Relaxed crystal structures

KBaBiWO6 (F-43m), relaxed in r2SCAN:
{"group": "F-43m", "cell": {"a": 8.492}, "sites": [["K", "4a", 0, 0, 0], ["Ba", "4b", 0.5, 0.5, 0.5], ["Bi", "4c", 0.25, 0.25, 0.25], ["W", "4d", 0.75, 0.75, 0.75], ["O", "24g", 0.5238, 0.25, 0.25]]}

BaWO4 (I41/a), relaxed in r2SCAN:
{"group": "I4_1/a", "origin": 2, "cell": {"a": 5.643, "c": 12.687}, "sites": [["Ba", "4b", 0, 0.25, 0.625], ["W", "4a", 0, 0.25, 0.125], ["O", "16f", 0.2303, 0.1248, 0.0465]]}

Ba3WO6 (P21/c), relaxed in r2SCAN:
{"group": "P2_1/n", "cell": {"a": 6.156, "b": 6.289, "c": 8.762, "beta": 89.24}, "sites": [["W", "2a", 0, 0, 0], ["Ba", "2d", 0, 0, 0.5], ["Ba", "4e", 0.511, 0.9616, 0.2482], ["O", "4e", 0.0904, 0.0379, 0.2089], ["O", "4e", 0.7494, 0.1761, 0.0416], ["O", "4e", 0.1686, 0.2488, 0.9418]]}

BaWO4 (I41/amd), relaxed in r2SCAN:
{"group": "I4_1/amd", "origin": 2, "cell": {"a": 8.029, "c": 7.179}, "sites": [["Ba", "4a", 0, 0.75, 0.125], ["W", "4b", 0, 0.25, 0.375], ["O", "16h", 0, 0.4252, 0.223]]}

Rb2Ba2W3O12 (C2), relaxed in r2SCAN:
{"group": "C2", "cell": {"a": 10.392, "b": 6.77, "c": 10.374, "beta": 107.14}, "sites": [["W", "2a", 0, 0, 0], ["W", "4c", 0.43, -0.0055, 0.2896], ["Ba", "4c", 0.7059, 0.0014, 0.1478], ["Rb", "4c", 0.1413, -0.031, 0.4283], ["O", "4c", 0.1502, 0.1395, 0.0194], ["O", "4c", 0.0273, 0.8521, 0.1467], ["O", "4c", 0.433, -0.0271, 0.1205], ["O", "4c", 0.6031, 0.0138, 0.3818], ["O", "4c", 0.3369, 0.2047, 0.3186], ["O", "4c", 0.3614, 0.7691, 0.3318]]}

BaPbWO5 (C2/m), relaxed in r2SCAN:
{"group": "C2/m", "cell": {"a": 13.472, "b": 6.293, "c": 7.419, "beta": 116.67}, "sites": [["Ba", "4i", 0.1627, 0, 0.1434], ["Pb", "4i", 0.5132, 0, 0.2416], ["W", "4i", 0.1423, 0, 0.6332], ["O", "4i", 0.0385, 0, 0.3705], ["O", "4i", 0.2652, 0, 0.5992], ["O", "8j", 0.1579, 0.2323, 0.7822], ["O", "4g", 0, 0.2777, 0]]}

Pb2WO5 (C2/m), relaxed in r2SCAN:
{"group": "C2/m", "cell": {"a": 14.28, "b": 5.835, "c": 7.382, "beta": 113.31}, "sites": [["Pb", "4i", 0.1351, 0, 0.1136], ["Pb", "4i", 0.511, 0, 0.253], ["W", "4i", 0.1685, 0, 0.6604], ["O", "4i", 0.089, 0, 0.401], ["O", "4i", 0.2992, 0, 0.6959], ["O", "8j", 0.1446, 0.2432, 0.7801], ["O", "4g", 0, 0.2529, 0]]}

BaPb2WO6 (P21/m), relaxed in r2SCAN:
{"group": "P2_1/m", "cell": {"a": 7.695, "b": 6.154, "c": 8.597, "beta": 102.62}, "sites": [["Ba", "2e", 0.1649, 0.25, 0.3856], ["Pb", "2e", 0.1093, 0.25, 0.928], ["Pb", "2e", 0.6362, 0.25, 0.8267], ["W", "2e", 0.6868, 0.25, 0.3068], ["O", "4f", 0.1471, 0.5149, 0.1395], ["O", "4f", 0.8307, 0.4767, 0.3602], ["O", "2e", 0.5196, 0.25, 0.4202], ["O", "2e", 0.5981, 0.25, 0.097]]}

BaWO4 (I-42m), relaxed in r2SCAN:
{"group": "I-42m", "cell": {"a": 5.631, "c": 7.099}, "sites": [["Ba", "2a", 0, 0, 0], ["W", "2b", 0, 0, 0.5], ["O", "8i", 0.1799, 0.1799, 0.3511]]}

K2Ba2W3O12 (P1), relaxed in r2SCAN:
{"group": "P1", "cell": {"a": 7.71, "b": 7.96, "c": 7.473, "alpha": 87.63, "beta": 89.21, "gamma": 121.05}, "sites": [["K", "1a", 0.55, 0.01, 0.99], ["K", "1a", -0.0351, -0.064, 0.4349], ["Ba", "1a", 0.0511, 0.515, 0.2778], ["Ba", "1a", 0.4476, 0.4566, 0.7045], ["W", "1a", 0.537, 0.0057, 0.4919], ["W", "1a", 0.0028, 0.565, 0.804], ["W", "1a", 0.4812, 0.4499, 0.1937], ["O", "1a", 0.7478, 0.1337, 0.3354], ["O", "1a", 0.3074, 0.8837, 0.374], ["O", "1a", 0.5812, 0.8373, 0.6175], ["O", "1a", 0.5276, 0.1714, 0.6373], ["O", "1a", 0.8402, 0.633, 0.6967], ["O", "1a", 0.1308, 0.5061, 0.6382], ["O", "1a", 0.1715, 0.7582, 0.9342], ["O", "1a", 0.8776, 0.3634, 0.9634], ["O", "1a", 0.4498, 0.2827, 0.031], ["O", "1a", 0.4372, 0.6225, 0.0781], ["O", "1a", 0.2865, 0.3342, 0.3687], ["O", "1a", 0.7264, 0.5689, 0.2867]]}

K2Ba2W3O12 (P1), relaxed in PBEsol:
{"group": "P1", "cell": {"a": 7.658, "b": 7.92, "c": 7.441, "alpha": 87.39, "beta": 89.65, "gamma": 120.92}, "sites": [["K", "1a", 0.55, 0.01, 0.99], ["K", "1a", -0.0332, -0.0664, 0.4349], ["Ba", "1a", 0.0572, 0.5136, 0.2746], ["Ba", "1a", 0.4498, 0.455, 0.7027], ["W", "1a", 0.5383, 0.0038, 0.491], ["W", "1a", 0.0048, 0.5613, 0.8036], ["W", "1a", 0.4875, 0.4516, 0.1922], ["O", "1a", 0.7517, 0.1364, 0.3365], ["O", "1a", 0.3082, 0.8811, 0.3694], ["O", "1a", 0.5841, 0.8338, 0.6162], ["O", "1a", 0.5239, 0.1665, 0.6387], ["O", "1a", 0.8389, 0.6293, 0.6972], ["O", "1a", 0.1354, 0.5062, 0.6356], ["O", "1a", 0.1728, 0.7542, 0.937], ["O", "1a", 0.8821, 0.3572, 0.9629], ["O", "1a", 0.4538, 0.2851, 0.0263], ["O", "1a", 0.4425, 0.6266, 0.0785], ["O", "1a", 0.2921, 0.3346, 0.3681], ["O", "1a", 0.7358, 0.57, 0.2844]]}

Tl2Ba2W3O12 (P1), relaxed in PBEsol:
{"group": "P1", "cell": {"a": 7.672, "b": 7.915, "c": 7.503, "alpha": 87.61, "beta": 91.41, "gamma": 119.9}, "sites": [["Tl", "1a", 0.55, 0.01, 0.99], ["Tl", "1a", -0.0624, -0.0852, 0.4632], ["Ba", "1a", 0.0596, 0.5192, 0.2728], ["Ba", "1a", 0.4307, 0.4484, 0.7139], ["W", "1a", 0.5229, 0.0064, 0.4938], ["W", "1a", 0.0015, 0.5687, 0.8037], ["W", "1a", 0.4962, 0.463, 0.1906], ["O", "1a", 0.7352, 0.1712, 0.3621], ["O", "1a", 0.3079, 0.8835, 0.3531], ["O", "1a", 0.5847, 0.8352, 0.5992], ["O", "1a", 0.4738, 0.1353, 0.6563], ["O", "1a", 0.8152, 0.613, 0.6965], ["O", "1a", 0.14, 0.5304, 0.6359], ["O", "1a", 0.1573, 0.7662, 0.9385], ["O", "1a", 0.8986, 0.3653, 0.9565], ["O", "1a", 0.4649, 0.2817, 0.0421], ["O", "1a", 0.4219, 0.6067, 0.0567], ["O", "1a", 0.3202, 0.368, 0.3713], ["O", "1a", 0.7512, 0.6034, 0.2684]]}

K2Ba2W3O12 (P1), relaxed in PBEsol:
{"group": "P1", "cell": {"a": 7.776, "b": 7.933, "c": 7.282, "alpha": 88.39, "beta": 88.43, "gamma": 120.67}, "sites": [["Ba", "1a", 0.55, 0.01, 0.99], ["K", "1a", -0.0145, -0.069, 0.4073], ["K", "1a", 0.022, 0.4962, 0.3126], ["Ba", "1a", 0.4711, 0.4686, 0.6858], ["W", "1a", 0.544, -0.0023, 0.4906], ["W", "1a", 0.0146, 0.5761, 0.8169], ["W", "1a", 0.4703, 0.4519, 0.1864], ["O", "1a", 0.7451, 0.104, 0.3205], ["O", "1a", 0.3218, 0.876, 0.3668], ["O", "1a", 0.5868, 0.8437, 0.6432], ["O", "1a", 0.5387, 0.1746, 0.6329], ["O", "1a", 0.862, 0.6385, 0.6851], ["O", "1a", 0.1553, 0.5136, 0.6659], ["O", "1a", 0.1739, 0.7808, 0.9465], ["O", "1a", 0.8682, 0.3709, 0.9724], ["O", "1a", 0.4483, 0.2767, 0.0256], ["O", "1a", 0.4577, 0.635, 0.0502], ["O", "1a", 0.2711, 0.338, 0.3589], ["O", "1a", 0.6953, 0.5609, 0.3066]]}

K2Ba2W3O12 (P1), relaxed in r2SCAN:
{"group": "P1", "cell": {"a": 7.798, "b": 7.971, "c": 7.332, "alpha": 88.52, "beta": 87.9, "gamma": 120.72}, "sites": [["Ba", "1a", 0.55, 0.01, 0.99], ["K", "1a", -0.0172, -0.0707, 0.4052], ["K", "1a", 0.019, 0.4983, 0.3137], ["Ba", "1a", 0.4657, 0.466, 0.6869], ["W", "1a", 0.5446, -0.0015, 0.49], ["W", "1a", 0.0118, 0.5795, 0.8179], ["W", "1a", 0.464, 0.4492, 0.188], ["O", "1a", 0.7454, 0.1036, 0.3201], ["O", "1a", 0.3233, 0.8785, 0.3687], ["O", "1a", 0.5858, 0.8443, 0.6402], ["O", "1a", 0.5414, 0.1754, 0.6313], ["O", "1a", 0.8601, 0.6402, 0.6869], ["O", "1a", 0.1513, 0.516, 0.6677], ["O", "1a", 0.1708, 0.7841, 0.9443], ["O", "1a", 0.8656, 0.3768, 0.9741], ["O", "1a", 0.4427, 0.2747, 0.0293], ["O", "1a", 0.4499, 0.6303, 0.0533], ["O", "1a", 0.2653, 0.3353, 0.3602], ["O", "1a", 0.6881, 0.5583, 0.3057]]}

K2Ba2W3O12 (P1), relaxed in LDA:
{"group": "P1", "cell": {"a": 7.576, "b": 7.796, "c": 7.111, "alpha": 88.77, "beta": 86.35, "gamma": 120.9}, "sites": [["Ba", "1a", 0.55, 0.01, 0.99], ["K", "1a", -0.0218, -0.0753, 0.3964], ["K", "1a", 0.0145, 0.5007, 0.3167], ["Ba", "1a", 0.4524, 0.462, 0.6928], ["W", "1a", 0.5467, 0.0014, 0.4895], ["W", "1a", 0.0046, 0.5919, 0.8227], ["W", "1a", 0.4502, 0.4428, 0.1942], ["O", "1a", 0.7548, 0.1014, 0.3112], ["O", "1a", 0.3208, 0.885, 0.3666], ["O", "1a", 0.581, 0.8428, 0.6472], ["O", "1a", 0.5539, 0.1885, 0.6322], ["O", "1a", 0.8492, 0.653, 0.6917], ["O", "1a", 0.1508, 0.5312, 0.6636], ["O", "1a", 0.1657, 0.7992, 0.9525], ["O", "1a", 0.8543, 0.3831, 0.9849], ["O", "1a", 0.431, 0.267, 0.0298], ["O", "1a", 0.4278, 0.623, 0.0576], ["O", "1a", 0.246, 0.3227, 0.3761], ["O", "1a", 0.68, 0.5586, 0.3112]]}

Ba2Ag2W3O12 (P1), relaxed in r2SCAN:
{"group": "P1", "cell": {"a": 7.981, "b": 7.027, "c": 7.551, "alpha": 78.63, "beta": 98.94, "gamma": 124.51}, "sites": [["Ba", "1a", 0.55, 0.01, 0.99], ["Ag", "1a", -0.095, -0.0738, 0.3874], ["Ag", "1a", -0.0002, 0.5397, 0.2744], ["Ba", "1a", 0.3397, 0.4178, 0.6706], ["W", "1a", 0.5208, 0.0419, 0.4456], ["W", "1a", -0.0211, 0.6457, 0.7582], ["W", "1a", 0.3756, 0.4248, 0.1725], ["O", "1a", 0.7395, 0.1607, 0.322], ["O", "1a", 0.3215, 0.8222, 0.3191], ["O", "1a", 0.5489, 0.9079, 0.6639], ["O", "1a", 0.4789, 0.263, 0.4558], ["O", "1a", 0.7754, 0.6685, 0.6458], ["O", "1a", 0.0321, 0.5025, 0.627], ["O", "1a", 0.197, 0.9331, 0.7856], ["O", "1a", 0.8817, 0.4667, 0.9673], ["O", "1a", 0.4238, 0.254, 0.0702], ["O", "1a", 0.292, 0.5434, -0.0241], ["O", "1a", 0.1672, 0.2854, 0.3219], ["O", "1a", 0.6009, 0.6881, 0.2349]]}

Na2Ba2W3O12 (P1), relaxed in r2SCAN:
{"group": "P1", "cell": {"a": 8.046, "b": 7.129, "c": 7.455, "alpha": 79.67, "beta": 97.28, "gamma": 124.56}, "sites": [["Ba", "1a", 0.55, 0.01, 0.99], ["Na", "1a", -0.119, -0.0587, 0.4062], ["Na", "1a", 0.0187, 0.496, 0.2835], ["Ba", "1a", 0.3626, 0.4207, 0.6862], ["W", "1a", 0.5155, 0.0327, 0.4467], ["W", "1a", -0.0094, 0.636, 0.7651], ["W", "1a", 0.3864, 0.4321, 0.1818], ["O", "1a", 0.7346, 0.1462, 0.3229], ["O", "1a", 0.3166, 0.8318, 0.312], ["O", "1a", 0.542, 0.8909, 0.6606], ["O", "1a", 0.4891, 0.26, 0.4672], ["O", "1a", 0.7957, 0.6661, 0.6554], ["O", "1a", 0.046, 0.4992, 0.6262], ["O", "1a", 0.2058, 0.9207, 0.7918], ["O", "1a", 0.8928, 0.4566, 0.9751], ["O", "1a", 0.4342, 0.2666, 0.0693], ["O", "1a", 0.3024, 0.5485, -0.0111], ["O", "1a", 0.1813, 0.2925, 0.3379], ["O", "1a", 0.6078, 0.6888, 0.2473]]}
